Relaxed point defects in Li8Ge2TeSe7 (P21/m)

Each is one defect in a periodic cell, named by the atoms that it adds and removes. Nearby atoms may have rearranged, and its site needn't be the most stable one. Unless it was free, the lattice is the bulk crystal's, which may come from another functional.

Li in place of one Se atom (Ge8Li33Se27Te4, charge -1), loosely relaxed in r2SCAN+rVV10:
72
Lattice="0.0425 8.2019 -6.5984 0.0425 -8.2019 -6.5984 -14.7092 0 0.0455" pbc="T T T"
Li -9.769 -0.364 -12.211
Li -2.53 0.059 -12.056
Se -12.312 -0.069 -11.623
Se -4.886 -0.031 -11.255
Se -1.258 2.091 -11.313
Se -8.081 -1.993 -11.173
Ge -13.405 -2.001 -10.795
Li -13.547 2.012 -10.761
Li -7.223 0.274 -10.138
Li -10.868 2.639 -10.128
Li -7.549 3.878 -9.763
Li -7.457 -3.954 -9.379
Li -1.41 -2.015 -9.163
Ge -1.192 2.119 -8.926
Li -4.648 -4.456 -8.753
Li -4.67 0.256 -8.65
Li -4.737 3.732 -8.56
Se -13.616 -2.029 -8.443
Se -9.865 -3.035 -8.226
Se -6.554 1.905 -8.191
Se -13.629 2.099 -8.165
Se -9.719 3.641 -8.193
Se -13.612 -6.175 -8.105
Se -2.227 -4.233 -8.07
Se -2.257 4.028 -8.054
Li -12.119 -4.031 -7.977
Te -5.711 -2.103 -7.957
Se -2.218 0.189 -8.047
Te -5.871 6.088 -8.002
Ge -8.933 -6.271 -7.873
Li -12.036 4.23 -7.59
Li -11.4 -1.123 -7.539
Ge -8.911 1.488 -7.316
Li -8.304 -1.438 -7.223
Li -8.523 5.634 -7.182
Li -14.458 -0.059 -6.832
Li 0.04 4.151 -6.671
Li -14.662 -8.167 -6.564
Li 0.022 -4.154 -6.604
Li -6.052 -6.117 -5.791
Li -9.766 -3.666 -5.819
Li -6.141 2.036 -5.629
Ge -5.905 6.154 -5.455
Li -2.616 -4.091 -5.429
Ge -5.871 -2.106 -5.404
Li -2.496 0.066 -5.435
Li -2.545 4.071 -5.423
Se -0.881 -2.057 -5.154
Se -12.259 -0.24 -5.151
Te -8.772 -6.116 -5.081
Se -12.349 -4.074 -5.102
Se -0.95 6.2 -5.139
Se -12.372 4.276 -5.027
Se -8.146 -2.037 -4.666
Te -8.778 2.107 -4.683
Se -1.142 2.072 -4.723
Se -4.927 4.154 -4.671
Se -4.967 -4.117 -4.551
Se -4.906 -0.086 -4.626
Ge -13.377 -2.111 -4.227
Li -13.309 1.996 -4.139
Li -10.05 4.482 -4.056
Li -10.003 -0.244 -4.008
Li -7.323 -0.012 -3.094
Li -1.342 -2.04 -2.575
Ge -1.21 2.065 -2.365
Li -4.683 0.215 -2.069
Se -13.528 -2.085 -1.867
Se -6.439 2.003 -1.641
Se -9.694 -0.514 -1.541
Se -2.228 0.131 -1.478
Li -12.113 -0.131 -1.165

Li in place of one Se atom (Ge8Li33Se27Te4, charge -3), relaxed in r2SCAN+rVV10:
72
Lattice="0.0425 8.2019 -6.5984 0.0425 -8.2019 -6.5984 -14.7092 0 0.0455" pbc="T T T"
Li 0.015 0.145 -12.979
Li -9.824 -0.211 -12.231
Li -2.523 0.022 -11.975
Se -12.379 -0.347 -11.754
Se -4.904 0.112 -11.266
Se -1.111 1.93 -11.282
Se -8.125 -1.837 -11.195
Ge -13.486 -2.219 -10.819
Li -13.368 1.681 -10.464
Li -7.189 0.422 -10.062
Li -10.809 2.653 -9.908
Li -7.473 4.026 -9.778
Li -7.555 -3.815 -9.395
Li -1.454 -2.132 -9.075
Li -4.686 -4.259 -8.732
Ge -0.907 2.142 -8.724
Li -4.788 3.932 -8.654
Li -4.527 0.432 -8.604
Se -13.674 -2.251 -8.473
Se -13.446 5.755 -8.45
Se -6.421 -6.044 -8.275
Se -9.925 -2.955 -8.248
Se -12.208 1.434 -8.234
Se -6.425 2.086 -8.224
Se -9.534 3.967 -8.216
Se -2.273 -4.362 -7.98
Te -5.824 -1.906 -8.011
Se -2.119 0.092 -8.023
Se -2.423 3.99 -8.048
Te -5.888 6.293 -8.024
Ge -8.971 -6.109 -7.864
Li -11.527 -0.932 -7.858
Li -12.13 -4.127 -7.833
Li -11.923 3.82 -7.535
Ge -8.918 1.725 -7.417
Li -8.426 -1.299 -7.232
Li -14.16 0.022 -7.236
Li -8.48 5.93 -7.204
Li -0.13 4.22 -6.757
Li -0.034 -4.542 -6.355
Li -6.092 -6.002 -5.818
Li -9.866 -3.542 -5.778
Li -6.153 2.197 -5.69
Ge -5.92 -1.936 -5.458
Li -2.411 -0.109 -5.505
Li -2.655 3.997 -5.512
Ge -5.938 6.309 -5.474
Li -2.576 -4.303 -5.227
Te -8.774 -5.988 -5.067
Se -12.346 -4.28 -5.103
Se -0.949 -2.281 -5.057
Se -12.38 -0.461 -5.146
Se -1.048 6.076 -5.101
Se -12.497 4.034 -5.039
Se -8.186 -1.877 -4.696
Se -4.896 0.045 -4.671
Se -1.276 1.994 -4.697
Te -8.809 2.241 -4.727
Se -4.988 4.311 -4.654
Se -5.027 -3.963 -4.629
Ge -13.431 -2.357 -4.215
Li -13.442 1.771 -4.171
Li -10.11 -0.086 -4.053
Li -10.167 4.572 -4.116
Li -7.327 0.197 -3.204
Li -1.352 -2.183 -2.489
Ge -1.264 1.966 -2.342
Li -4.654 0.373 -2.092
Se -9.777 -0.33 -1.573
Se -13.683 1.873 -1.552
Se -2.243 0.022 -1.448
Li -12.259 -0.367 -1.197

Li in place of one Se atom (Ge8Li33Se27Te4, charge +2, atomic moments summing to 0.6 μB), loosely relaxed in r2SCAN+rVV10:
72
Lattice="0.0425 8.2019 -6.5984 0.0425 -8.2019 -6.5984 -14.7092 0 0.0455" pbc="T T T"
Li -9.866 -0.354 -12.179
Li -2.519 -0.038 -12.003
Se -12.298 -0.001 -11.563
Se -8.2 -2.069 -11.328
Se -4.922 -0.123 -11.326
Se -1.401 2.059 -11.238
Li -13.703 2.079 -10.878
Ge -13.335 -1.994 -10.748
Li -7.172 0.069 -10.073
Li -11.232 2.22 -10.038
Li -7.22 4.093 -9.866
Li -1.215 -2.01 -9.062
Ge -1.207 2.054 -8.886
Li -4.538 0.133 -8.759
Li -4.472 3.954 -8.821
Li -4.629 -4.205 -8.707
Se -9.741 3.829 -8.494
Se -9.69 -4.363 -8.448
Se -13.36 -2.061 -8.391
Se -6.344 2.045 -8.402
Se -13.567 2.082 -8.192
Te -6.069 -1.999 -8.08
Te -5.929 6.086 -8.077
Se -13.698 -6.127 -7.976
Se -2.228 -4.183 -8.043
Se -2.161 0.122 -7.939
Se -2.148 3.996 -7.946
Li -12.08 -4.128 -7.721
Li -12.239 -0.037 -7.595
Ge -8.581 1.903 -7.623
Li -12.076 4.196 -7.601
Ge -8.636 -6.258 -7.547
Li -8.573 5.884 -7.365
Li -8.565 -2.539 -7.163
Li 0.018 -3.996 -6.675
Li 0.013 8.197 -6.595
Li -14.646 4.136 -6.481
Li 0 0.099 -6.407
Li -5.883 -6.168 -5.825
Li -5.945 2.036 -5.847
Ge -5.948 -2.015 -5.526
Ge -5.96 6.085 -5.523
Li -2.557 -4.043 -5.417
Li -2.535 0.044 -5.298
Li -2.535 4.093 -5.304
Te -8.693 1.999 -5.087
Se -12.369 4.277 -5.052
Te -8.697 -6.142 -4.973
Se -12.371 -4.041 -5.042
Se -0.897 -2.051 -5.049
Se -12.346 -0.13 -5.037
Se -0.887 6.199 -5.046
Se -4.973 -4.011 -4.746
Se -8.222 -2.012 -4.712
Se -4.964 -0.052 -4.688
Se -1.172 2.07 -4.657
Se -4.992 4.12 -4.669
Li -9.934 -3.776 -4.478
Li -9.987 4.249 -4.414
Ge -13.391 -2.068 -4.151
Li -10.019 -0.18 -4.179
Li -13.34 2.091 -3.968
Li -7.245 0.019 -3.296
Li -7.31 4.05 -3.238
Li -1.268 -2.051 -2.463
Ge -1.256 2.062 -2.292
Li -4.64 0.126 -2.121
Se -13.42 -2.031 -1.798
Se -6.447 2.006 -1.743
Se -9.7 -0.089 -1.623
Se -2.261 0.116 -1.427
Li -12.184 0.064 -1.178

Li in place of one Te atom (Ge8Li33Se28Te3, charge +1), loosely relaxed in r2SCAN+rVV10:
72
Lattice="0.0425 8.2019 -6.5984 0.0425 -8.2019 -6.5984 -14.7092 0 0.0455" pbc="T T T"
Li 0.02 0.058 -13.09
Li -9.883 -0.126 -11.971
Se -12.419 -0.08 -11.693
Li -2.474 -0.122 -11.555
Se -8.247 -2.004 -11.365
Se -5.003 -0.011 -11.366
Se -1.242 2.05 -11.244
Ge -13.378 -2.038 -10.775
Li -13.334 2.051 -10.551
Li -7.324 -4.213 -9.729
Li -7.479 -0.23 -9.616
Li -7.479 4.33 -9.618
Li -1.288 -2.132 -9.017
Li -4.626 -4.221 -8.939
Ge -1.239 2.049 -8.87
Li -4.703 0.206 -8.77
Li -4.702 3.891 -8.772
Se -9.786 0.125 -8.636
Se -6.597 2.05 -8.612
Se -9.785 3.976 -8.635
Se -13.456 -2.051 -8.412
Se -9.601 -4.245 -8.105
Te -5.993 -2.071 -8.125
Se -2.295 0.101 -8.062
Se -2.295 3.999 -8.063
Te -5.991 6.169 -8.132
Se -13.762 -6.152 -8.041
Se -13.725 2.05 -7.984
Se -2.36 -4.268 -7.893
Li -12.139 -4.108 -7.775
Li -12.086 -0.056 -7.684
Ge -8.849 2.05 -7.673
Li -12.087 4.156 -7.685
Li -8.753 -1.906 -7.374
Li -8.752 6.005 -7.373
Ge -8.438 -6.153 -7.041
Li -4.036 -6.15 -6.681
Li 0.026 -0.064 -6.628
Li 0.026 4.16 -6.623
Li -0.023 -4.158 -6.492
Li -6.13 2.048 -5.946
Ge -6.043 -2.078 -5.581
Ge -6.042 6.176 -5.574
Li -9.924 -3.978 -5.371
Li -2.614 0.033 -5.439
Li -2.615 4.067 -5.439
Se -12.461 -4.021 -5.095
Te -8.803 2.051 -5.086
Li -6.564 -6.152 -5.042
Li -2.517 -3.979 -4.953
Se -0.963 -2.006 -5.039
Se -12.39 -0.129 -5.041
Se -12.39 4.229 -5.04
Se -0.962 6.106 -5.039
Se -5.047 -4.09 -4.77
Se -8.288 -2.099 -4.767
Se -5.067 -0.07 -4.82
Se -5.068 4.164 -4.82
Se -1.327 2.05 -4.626
Ge -13.421 -2.063 -4.177
Li -10.074 -0.169 -4.1
Li -10.074 4.268 -4.099
Li -13.465 2.05 -4.048
Li -7.365 0.111 -3.133
Li -1.33 -1.97 -2.418
Li -4.668 0.12 -2.341
Ge -1.337 2.051 -2.272
Se -13.498 -2.05 -1.814
Se -6.288 2.05 -1.668
Se -9.642 0.141 -1.508
Se -2.402 0.168 -1.295
Li -12.181 0.006 -1.177

Li in place of one Te atom (Ge8Li33Se28Te3, charge -1), loosely relaxed in r2SCAN+rVV10:
72
Lattice="0.0425 8.2019 -6.5984 0.0425 -8.2019 -6.5984 -14.7092 0 0.0455" pbc="T T T"
Li 0.002 0.043 -13.157
Se -12.516 -0.072 -11.718
Li -2.475 -0.1 -11.615
Li -9.966 -0.237 -11.507
Se -4.956 -0.017 -11.42
Li -6.532 2.049 -11.36
Se -8.142 -2.059 -11.342
Se -1.216 2.051 -11.266
Ge -13.419 -2.036 -10.776
Li -13.343 2.051 -10.556
Li -7.488 -0.262 -9.561
Li -7.488 4.362 -9.563
Li -4.657 -4.27 -8.976
Li -1.355 -2.142 -9.05
Se -9.891 -0.242 -8.89
Ge -1.206 2.049 -8.89
Se -9.89 4.339 -8.89
Li -4.701 0.279 -8.849
Li -4.701 3.82 -8.849
Se -6.536 2.049 -8.7
Se -13.546 -2.08 -8.409
Te -5.907 -2.055 -8.172
Te -5.907 6.154 -8.174
Se -13.725 -6.152 -8.068
Se -2.281 0.112 -8.092
Se -2.281 3.988 -8.091
Se -13.689 2.051 -7.993
Se -2.361 -4.285 -7.933
Se -9.574 -4.249 -7.944
Ge -9.058 2.048 -7.829
Li -12.08 -4.059 -7.729
Li -12.017 -0.168 -7.709
Li -12.017 4.268 -7.711
Li -8.733 -1.934 -7.353
Li -8.734 6.031 -7.352
Ge -8.399 -6.153 -6.897
Li -4.194 -6.154 -6.627
Li -0.04 -4.141 -6.56
Li -14.649 -0.096 -6.638
Li -14.649 4.196 -6.637
Li -6.286 2.049 -6.044
Ge -5.976 -2.028 -5.622
Ge -5.977 6.127 -5.619
Li -2.598 0.087 -5.482
Li -2.598 4.013 -5.481
Se -12.558 -4.029 -5.12
Se -1.005 -1.982 -5.055
Se -1.004 6.082 -5.054
Li -2.519 -4.002 -5.019
Se -12.356 -0.169 -5.032
Se -12.355 4.271 -5.032
Li -10.007 -3.865 -4.91
Se -5.011 0.01 -4.87
Te -8.82 2.05 -4.919
Se -5.011 4.087 -4.87
Se -5 -4.087 -4.822
Se -8.184 -2.043 -4.745
Se -1.242 2.05 -4.652
Ge -13.462 -2.065 -4.178
Li -13.383 2.051 -4.072
Li -10.042 -0.148 -3.943
Li -10.041 4.248 -3.943
Li -7.393 0.242 -3.199
Li -7.393 3.856 -3.198
Li -1.398 -1.959 -2.451
Li -4.698 0.166 -2.378
Ge -1.299 2.051 -2.294
Se -13.589 -2.021 -1.811
Se -6.273 2.049 -1.641
Se -9.617 0.146 -1.346
Se -2.402 0.184 -1.334
Li -12.123 -0.043 -1.13

Li in place of one Te atom (Ge8Li33Se28Te3, charge -3), loosely relaxed in r2SCAN+rVV10:
72
Lattice="0.0425 8.2019 -6.5984 0.0425 -8.2019 -6.5984 -14.7092 0 0.0455" pbc="T T T"
Li -2.502 0.034 -12.004
Se -0.882 -1.865 -11.691
Li -9.892 -0.376 -11.694
Se -4.942 -0.184 -11.372
Se -1.237 2.145 -11.311
Li -13.43 2.267 -10.964
Ge -13.104 -1.596 -10.727
Li -7.418 -0.228 -9.731
Li -11.011 1.605 -9.697
Li -7.259 4.014 -9.729
Li -1.17 -2.013 -9.185
Se -10.048 -0.648 -9.143
Ge -1.075 2.105 -8.957
Li -4.628 -4.396 -8.854
Li -4.569 0.096 -8.828
Se -9.686 3.693 -8.782
Li -4.472 3.768 -8.786
Se -6.218 1.943 -8.522
Se -13.501 -2.176 -8.286
Se -13.486 2.017 -8.269
Se -9.597 -4.446 -8.155
Te -5.966 -2.143 -8.179
Te -5.835 6.019 -8.196
Se -2.141 0.185 -8.063
Se -2.302 -4.064 -8.013
Se -2.059 4.041 -8.028
Se -13.801 -6.076 -7.939
Ge -8.667 1.609 -7.66
Li -11.952 4.261 -7.741
Li -12.009 -4.177 -7.491
Li -8.78 -2.164 -7.514
Li -11.88 -0.46 -7.51
Li -8.639 5.749 -7.477
Ge -8.525 -6.403 -7.048
Li -14.539 -0.201 -6.822
Li -14.664 -3.795 -6.593
Li -14.554 4.45 -6.444
Li -5.781 -6.276 -5.964
Li -6.086 2.009 -5.949
Ge -6.041 -2.135 -5.624
Ge -5.899 6.003 -5.64
Se -11.378 -6.654 -5.547
Li -2.53 0.205 -5.452
Li -2.574 -3.99 -5.368
Li -2.469 4.314 -5.387
Se -12.332 4.425 -5.115
Li -9.995 -4.44 -5.018
Se -1.014 -1.843 -4.962
Se -12.399 0.17 -5.009
Se -12.488 -3.676 -4.931
Se -8.299 -2.229 -4.873
Te -8.694 2.088 -4.946
Se -8.128 6.024 -4.866
Se -5.036 -4.115 -4.773
Se -5.018 -0.14 -4.845
Se -4.888 4.036 -4.824
Se -1.236 2.232 -4.661
Li -9.999 -0.16 -4.191
Ge -13.452 -1.737 -4.112
Li -10.081 4.271 -4.055
Li -13.393 2.369 -4.015
Li -7.375 0.139 -3.268
Li -7.426 3.835 -3.112
Li -1.269 -1.929 -2.416
Li -4.681 0.121 -2.306
Ge -1.309 2.205 -2.305
Se -6.272 1.946 -1.771
Se -13.408 -1.809 -1.718
Se -9.503 -0.167 -1.685
Se -2.345 0.24 -1.468
Li -11.886 0.338 -1.146
Li -0.078 -0.096 -0.226

Li in place of one Te atom (Ge8Li33Se28Te3, charge -2, atomic moments summing to 0.6 μB), loosely relaxed in r2SCAN+rVV10:
72
Lattice="0.0425 8.2019 -6.5984 0.0425 -8.2019 -6.5984 -14.7092 0 0.0455" pbc="T T T"
Li -2.542 0.036 -11.986
Li -9.865 -0.328 -11.511
Se -5.027 -0.161 -11.362
Se -1.237 2.119 -11.313
Li -13.442 2.264 -11.048
Ge -13.179 -1.611 -10.802
Li -7.255 -0.25 -9.768
Li -7.248 4.047 -9.781
Li -11.11 1.802 -9.674
Li -1.141 -2.011 -9.161
Ge -1.07 2.101 -8.964
Li -4.598 -4.435 -8.874
Li -4.531 0.071 -8.812
Se -9.718 3.82 -8.79
Li -4.489 3.775 -8.768
Se -9.743 -0.19 -8.748
Se -6.283 1.918 -8.518
Se -9.607 -4.406 -8.253
Se -13.424 -2.116 -8.322
Se -13.479 2.036 -8.269
Te -5.91 -2.183 -8.18
Te -5.874 6.021 -8.183
Se -2.12 0.179 -8.057
Se -2.285 -4.061 -8.008
Se -2.071 4.023 -8.023
Se -13.792 -6.072 -7.917
Ge -8.664 1.851 -7.69
Li -12.015 4.284 -7.716
Li -12.013 -4.142 -7.553
Li -8.684 -2.202 -7.463
Li -11.906 -0.323 -7.486
Li -8.678 5.853 -7.463
Ge -8.529 -6.381 -7.125
Li -14.542 -0.196 -6.791
Li -14.64 -3.759 -6.62
Li -14.596 4.397 -6.45
Li -5.779 -6.259 -6.045
Li -6.05 1.933 -5.914
Ge -6.001 -2.182 -5.618
Ge -5.973 6.016 -5.625
Se -11.325 -6.68 -5.509
Li -2.555 -4.009 -5.367
Li -2.512 0.178 -5.437
Li -2.511 4.278 -5.367
Li -9.97 -4.461 -5.135
Se -12.372 4.398 -5.117
Se -0.952 6.311 -5.081
Se -1.004 -1.868 -4.969
Se -12.415 0.166 -4.986
Te -8.716 1.9 -5.01
Se -12.461 -3.672 -4.947
Se -8.269 -2.315 -4.876
Se -5.016 -4.169 -4.758
Se -4.988 -0.191 -4.833
Se -4.956 4.044 -4.831
Se -8.232 5.983 -4.848
Se -1.253 2.218 -4.639
Li -10.028 -0.343 -4.242
Li -10.11 4.064 -4.17
Ge -13.454 -1.75 -4.105
Li -13.417 2.347 -3.992
Li -7.347 -0.024 -3.228
Li -7.408 3.865 -3.154
Li -1.287 -1.939 -2.42
Li -4.669 0.108 -2.305
Ge -1.306 2.198 -2.282
Se -6.292 1.931 -1.857
Se -13.431 -1.814 -1.712
Se -9.527 -0.128 -1.747
Se -2.353 0.238 -1.442
Li -11.898 0.323 -1.117
Li -0.098 -0.1 -0.223

Li in place of one Ge atom (Ge7Li33Se28Te4, charge -3), relaxed in r2SCAN+rVV10:
72
Lattice="0.0425 8.2019 -6.5984 0.0425 -8.2019 -6.5984 -14.7092 0 0.0455" pbc="T T T"
Li -2.487 0.057 -12.049
Se -12.397 -0.136 -11.74
Se -4.833 -0.125 -11.351
Se -8.061 -2.053 -11.298
Se -1.11 2.051 -11.307
Li -9.987 -0.287 -10.909
Ge -13.417 -2.057 -10.837
Li -13.242 2.051 -10.643
Li -7.45 0.019 -9.553
Li -7.45 4.082 -9.552
Li -1.348 -2.057 -9.153
Ge -1.156 2.052 -8.933
Li -4.689 -4.319 -8.756
Li -4.637 0.317 -8.823
Li -4.637 3.783 -8.822
Se -13.543 -2.053 -8.466
Se -9.743 -0.199 -8.49
Se -6.297 2.05 -8.497
Se -9.744 4.298 -8.492
Se -9.624 -4.116 -8.379
Se -6.388 -6.152 -8.174
Se -13.637 -6.151 -8.089
Se -2.236 -4.241 -8.079
Te -5.826 -2.012 -8.091
Se -2.21 0.127 -8.075
Se -13.625 2.051 -8.08
Se -2.21 3.976 -8.074
Te -5.827 6.111 -8.089
Li -12.021 -3.963 -7.764
Li -11.98 -0.144 -7.754
Li -11.981 4.247 -7.755
Li -8.807 2.05 -7.748
Ge -8.736 -6.155 -7.565
Li -8.612 -2.01 -7.284
Li -8.615 6.11 -7.284
Li -14.652 -4.073 -6.616
Li -14.624 -0.032 -6.63
Li -14.624 4.135 -6.631
Li -6.169 2.05 -6.027
Li -6.099 -6.152 -5.557
Li -2.528 -4.157 -5.451
Ge -5.888 -1.991 -5.536
Li -2.564 0.09 -5.46
Li -2.565 4.013 -5.46
Ge -5.888 6.091 -5.539
Se -12.439 -3.964 -5.142
Se -0.996 -2.035 -5.124
Se -12.387 -0.138 -5.093
Se -12.387 4.242 -5.093
Se -0.997 6.137 -5.124
Te -8.855 -6.152 -5.022
Te -8.698 2.049 -5.047
Se -4.874 -3.978 -4.753
Se -8.104 -2.049 -4.699
Se -4.938 0.037 -4.722
Se -1.14 2.051 -4.719
Se -4.938 4.064 -4.722
Li -9.924 -0.147 -4.374
Li -9.924 4.246 -4.37
Li -10.029 -3.815 -4.313
Ge -13.458 -2.041 -4.239
Li -13.295 2.052 -4.07
Li -7.378 0.261 -3.398
Li -7.379 3.839 -3.397
Li -1.39 -2.043 -2.554
Ge -1.215 2.052 -2.358
Li -4.732 0.216 -2.157
Se -13.584 -2.046 -1.869
Se -9.668 0.013 -1.783
Se -2.278 0.142 -1.481
Li -12.064 -0.134 -1.165
Li -14.695 -0.025 -0.017

Ge in place of one Se atom (Ge9Li32Se27Te4, charge -2), loosely relaxed in r2SCAN+rVV10:
72
Lattice="0.0425 8.2019 -6.5984 0.0425 -8.2019 -6.5984 -14.7092 0 0.0455" pbc="T T T"
Li -9.857 -0.404 -12.26
Li -2.503 0.045 -12.033
Se -12.365 -0.229 -11.779
Se -8.048 -2.006 -11.318
Se -4.896 0.003 -11.28
Se -1.116 2.031 -11.326
Te -9.079 1.768 -10.978
Ge -13.411 -2.125 -10.869
Li -13.198 1.959 -10.679
Li -7.271 0.041 -9.698
Li -7.337 4.076 -9.691
Li -1.318 -2.078 -9.136
Ge -1.165 2.032 -8.951
Ge -9.822 0.327 -8.769
Li -4.609 3.908 -8.811
Li -4.634 -4.283 -8.696
Se -9.752 -3.977 -8.665
Li -4.644 0.288 -8.699
Se -13.514 -2.101 -8.503
Se -6.285 2.158 -8.194
Se -13.624 -6.173 -8.107
Se -2.2 -4.267 -8.051
Te -5.906 -2.004 -8.066
Se -2.224 0.109 -8.058
Se -13.616 2.006 -8.139
Se -2.214 3.97 -8.092
Se -9.518 4.321 -8.119
Te -5.697 6.232 -8.085
Li -12.03 -4.01 -7.767
Li -12.164 -0.1 -7.826
Li -11.974 4.089 -7.783
Ge -8.726 2.047 -7.576
Li -8.736 -1.962 -7.531
Li -8.306 6.297 -7.362
Ge -8.717 -5.817 -7.347
Li -14.621 4.157 -6.708
Li 0.041 -4.199 -6.553
Li 0.017 0.028 -6.576
Li -14.628 8.096 -6.628
Li -6.271 -6.215 -5.733
Li -6.014 2.089 -5.707
Ge -6.039 -2.055 -5.516
Li -2.536 4.014 -5.469
Ge -5.857 6.177 -5.526
Li -2.63 -4.213 -5.421
Li -2.605 -0.002 -5.427
Se -12.36 -0.174 -5.157
Se -12.453 4.148 -5.172
Se -12.344 -4.01 -5.107
Se -0.974 -2.091 -5.134
Se -1.004 6.111 -5.121
Te -8.7 2.01 -4.961
Se -8.32 -2.116 -4.832
Se -5.079 -4.086 -4.736
Se -5 -0.092 -4.671
Se -1.199 1.994 -4.716
Se -4.894 4.197 -4.656
Li -9.959 4.345 -4.628
Ge -13.427 -2.092 -4.275
Li -10.005 -0.199 -4.163
Li -13.338 2.001 -4.098
Li -10.056 -3.945 -4.008
Li -7.386 4.024 -3.238
Li -7.33 0.159 -3.134
Li -1.302 -2.076 -2.558
Ge -1.207 2.014 -2.346
Li -4.626 0.366 -2.13
Se -13.464 -2.096 -1.897
Se -6.347 2.118 -1.701
Se -9.646 0.131 -1.619
Se -2.228 0.082 -1.473
Li -12.104 -0.072 -1.26

Ge in place of one Se atom (Ge9Li32Se27Te4, charge -1, atomic moments summing to 0.4 μB), relaxed in r2SCAN+rVV10:
72
Lattice="0.0425 8.2019 -6.5984 0.0425 -8.2019 -6.5984 -14.7092 0 0.0455" pbc="T T T"
Li -9.883 -0.402 -12.287
Li -2.499 0.031 -12.029
Se -12.368 -0.212 -11.757
Se -8.071 -2.012 -11.347
Se -4.899 0.003 -11.285
Se -1.125 2.022 -11.315
Te -9.014 1.78 -11.039
Ge -13.413 -2.12 -10.867
Li -13.251 1.979 -10.687
Li -7.124 0.097 -9.865
Li -7.31 4.088 -9.717
Li -1.314 -2.093 -9.139
Ge -1.161 2.011 -8.951
Ge -9.81 0.43 -8.844
Li -4.581 3.914 -8.811
Li -4.65 -4.242 -8.694
Se -9.759 -3.982 -8.651
Li -4.609 0.234 -8.684
Se -13.514 -2.119 -8.503
Se -6.269 2.139 -8.204
Se -13.644 -6.171 -8.091
Te -6.017 -1.988 -8.059
Se -13.622 2.004 -8.11
Se -2.191 3.945 -8.085
Se -9.54 4.282 -8.138
Te -5.719 6.217 -8.082
Se -2.218 -4.263 -8.036
Se -2.199 0.097 -8.045
Li -12.054 -4.045 -7.783
Li -12.168 -0.159 -7.797
Li -12.009 4.126 -7.766
Ge -8.634 2.108 -7.555
Ge -8.69 -5.832 -7.38
Li -8.772 -2.076 -7.375
Li -8.337 6.285 -7.383
Li -14.636 4.145 -6.668
Li 0.035 -4.187 -6.567
Li -14.638 8.12 -6.609
Li 0.013 0.033 -6.538
Li -6.181 -6.191 -5.802
Li -5.995 2.083 -5.694
Ge -6.041 -2.054 -5.513
Li -2.543 4.018 -5.452
Ge -5.869 6.177 -5.53
Li -2.616 -4.207 -5.407
Li -2.593 -0.002 -5.4
Se -12.45 4.155 -5.166
Se -12.35 -4.015 -5.111
Se -0.963 -2.093 -5.12
Se -12.364 -0.174 -5.142
Se -0.998 6.113 -5.124
Te -8.702 2.011 -4.972
Se -8.315 -2.113 -4.778
Se -5.074 -4.08 -4.742
Se -5 -0.1 -4.679
Se -1.209 2.003 -4.706
Se -4.913 4.206 -4.657
Li -9.984 4.336 -4.594
Ge -13.424 -2.099 -4.268
Li -10.018 -0.196 -4.163
Li -13.353 2.012 -4.082
Li -10.058 -3.951 -4.035
Li -7.392 4.044 -3.248
Li -7.322 0.128 -3.14
Li -1.3 -2.078 -2.546
Ge -1.226 2.017 -2.337
Li -4.627 0.353 -2.13
Se -13.462 -2.086 -1.9
Se -6.351 2.121 -1.743
Se -9.652 0.142 -1.634
Se -2.238 0.08 -1.465
Li -12.122 -0.047 -1.273

Ge in place of one Te atom (Ge9Li32Se28Te3, charge -2), relaxed in r2SCAN+rVV10:
72
Lattice="0.0425 8.2019 -6.5984 0.0425 -8.2019 -6.5984 -14.7092 0 0.0455" pbc="T T T"
Li -2.507 0.056 -12.026
Se -12.285 -0.119 -11.67
Se -4.93 -0.026 -11.356
Se -8.158 -2.087 -11.341
Se -1.111 2.051 -11.3
Li -9.862 -0.158 -11.071
Ge -13.379 -2.046 -10.832
Li -13.223 2.051 -10.65
Li -7.347 0.198 -10.081
Li -7.346 -4.159 -9.773
Li -1.26 -2.055 -9.115
Ge -1.185 2.051 -8.939
Li -4.653 0.175 -8.809
Li -4.653 3.925 -8.809
Li -4.661 -4.358 -8.718
Se -9.645 -4.169 -8.464
Se -13.435 -2.072 -8.442
Se -9.64 0.047 -8.445
Se -9.641 4.052 -8.446
Se -6.373 2.05 -8.336
Se -13.658 -6.151 -8.055
Se -2.221 -4.22 -8.052
Te -5.914 -2.053 -8.09
Se -2.233 0.124 -8.066
Se -13.66 2.051 -8.066
Se -2.233 3.977 -8.066
Te -5.917 6.152 -8.09
Li -12.047 -0.061 -7.765
Li -12.047 4.163 -7.765
Li -11.986 -4.052 -7.703
Ge -8.678 2.05 -7.639
Ge -8.769 -6.154 -7.259
Li -8.653 -2.089 -7.331
Li -8.655 6.187 -7.332
Li -14.615 -4.063 -6.579
Li -14.654 -0.042 -6.58
Li -14.654 4.142 -6.578
Li -14.614 8.161 -6.582
Li -6.224 -6.151 -5.854
Li -6.002 2.049 -5.777
Ge -5.953 -2.056 -5.54
Ge -5.952 6.155 -5.54
Li -2.549 -4.156 -5.427
Li -2.552 0.027 -5.414
Li -2.553 4.074 -5.414
Se -12.328 -3.981 -5.072
Se -0.989 -2.059 -5.095
Se -12.413 -0.105 -5.127
Te -8.726 2.049 -5.08
Se -12.412 4.206 -5.127
Se -0.988 6.16 -5.095
Ge -8.818 -6.153 -4.94
Se -4.973 -4.076 -4.758
Se -8.2 -2.016 -4.742
Se -4.947 -0.077 -4.711
Se -1.202 2.051 -4.693
Se -4.948 4.175 -4.711
Li -9.904 -3.945 -4.476
Li -10.024 -0.178 -4.364
Li -10.022 4.277 -4.363
Ge -13.423 -2.054 -4.232
Li -13.35 2.051 -4.046
Li -7.388 -4.302 -3.489
Li -7.388 0.057 -3.174
Li -1.303 -2.046 -2.516
Ge -1.232 2.051 -2.324
Li -4.704 0.254 -2.118
Se -9.689 0.064 -1.868
Se -13.478 -2.027 -1.843
Se -6.442 2.05 -1.798
Se -2.263 0.12 -1.454
Li -12.028 -0.048 -1.103
